Relaxed surfaces of MnCu2 (C2/m)

Miller indices refer to the conventional cell with roughly a = 4.4 Å, b = 7.9 Å, c = 12.9 Å, beta = 96.8°. A slab's termination, or an adsorbate's site, needn't be the most stable one. Unless it was free, the lattice is the bulk crystal's, which may come from another functional.

A (001) slab (12 Cu and 6 Mn atoms), relaxed in r2SCAN with the first 6 atoms held:
18
Lattice="4.5253 0 0 2.3755 3.8517 0 0 0 25.0385" pbc="T T F"
Mn 2.59 0.775 11.33
Mn 4.881 2.054 11.33
Cu 2.662 3.338 11.269
Mn 1.464 0.042 13.531
Cu 3.78 1.335 13.531
Mn 6.096 2.627 13.531
Cu 4.157 0.659 7.188
Cu 1.929 1.946 7.189
Cu 4.231 3.231 7.189
Cu 1.113 0.697 9.197
Cu 3.416 1.987 9.181
Cu 5.723 3.271 9.197
Mn 2.69 0.598 15.734
Mn 4.979 1.876 15.734
Cu 2.76 3.164 15.77
Cu 1.941 1.931 17.838
Cu 4.238 3.213 17.838
Cu 4.162 0.651 17.86

A (001) slab (12 Cu and 6 Mn atoms), relaxed in r2SCAN with the first 6 atoms held:
18
Lattice="4.5253 0 0 2.3755 3.8517 0 0 0 24.9785" pbc="T T F"
Mn 2.679 0.616 11.603
Mn 4.97 1.894 11.603
Cu 2.749 3.183 11.665
Cu 1.92 1.982 13.748
Cu 4.206 3.257 13.748
Cu 4.143 0.686 13.77
Mn 2.613 0.73 7.169
Mn 4.91 2.012 7.17
Cu 2.685 3.299 7.229
Mn 1.466 0.06 9.406
Cu 3.771 1.352 9.398
Mn 6.081 2.636 9.406
Cu 1.108 0.73 15.784
Cu 3.402 2.012 15.785
Cu 5.698 3.292 15.784
Cu 2.592 0.759 17.784
Cu 4.894 2.045 17.784
Cu 2.667 3.328 17.776
